Relaxed point defects in Al6V4SiCrO24 (P1)

Each is one defect in a periodic cell, named by the atoms that it adds and removes. Nearby atoms may have rearranged, and its site needn't be the most stable one. Unless it was free, the lattice is the bulk crystal's, which may come from another functional.

One interstitial Cu atom (Al12Cr2CuO48Si2V8, net moment 1 μB), relaxed in r2SCAN with the lattice free:
73
Lattice="4.9457 7.593 0.01 3.8025 -1.3715 8.5493 17.9112 7.5939 0.0297" pbc="T T T"
O 4.624 2.977 0.51
O 16.009 10.563 0.549
O 4.789 5.94 0.633
Al 6.644 5.929 0.556
O 11.235 5.938 0.63
Al 13.111 5.965 0.64
O 9.531 8.029 0.551
O 16.021 8.018 0.566
Cu 12.32 9.738 0.865
O 8.419 5.633 1.187
O 19.874 13.205 1.187
V 9.893 6.63 1.331
V 16.388 6.619 1.335
V 4.976 3.508 2.03
O 6.457 4.508 1.984
O 17.89 12.071 1.994
O 13 7.282 2.142
V 16.412 11.081 2.055
O 6.532 7.449 2.164
O 13.176 10.156 2.415
Al 8.229 4.369 2.516
O 19.641 10.105 2.484
Al 19.64 11.941 2.494
O 10.092 4.374 2.794
O 21.495 11.942 2.794
O 5.25 2.146 2.931
O 16.726 9.726 2.957
O 10.159 6.941 3.057
O 16.659 6.916 3.064
Cr 13.255 8.535 3.171
Cr 19.705 8.634 3.236
O 3.218 0.885 3.956
O 14.678 8.528 3.991
O 14.661 5.224 4.074
O 8.182 5.261 4.084
Al 5.154 0.763 4.208
Al 16.509 8.343 4.2
Al 10.111 5.484 4.387
O 11.977 8.612 4.421
O 18.488 8.6 4.447
Al 21.529 13.028 4.398
O 11.939 5.31 4.546
O 23.356 12.877 4.563
V 6.899 5.196 5.362
V 13.389 5.198 5.361
O 10.027 6.93 5.523
O 16.491 6.906 5.513
O 5.109 1.949 5.618
O 9.871 4.057 5.554
O 16.544 9.517 5.632
O 21.288 11.622 5.578
Al 6.937 1.908 6.036
O 6.998 3.69 6.15
Al 18.352 9.515 6.117
O 13.444 3.699 6.171
V 10.194 2.686 6.402
O 13.589 6.469 6.421
O 20.035 6.465 6.443
O 8.719 1.703 6.461
O 20.116 9.304 6.491
V 21.623 10.268 6.473
Si 16.787 7.117 7.131
Si 10.266 7.181 7.178
O 6.682 0.579 7.253
O 18.083 8.158 7.276
Al 13.513 7.842 7.68
Al 20.114 7.854 7.718
O 15.442 7.859 7.767
O 21.92 7.929 7.753
O 10.639 3.148 7.926
O 10.661 5.841 7.943
O 17.147 5.812 7.942
O 22.035 10.795 7.967
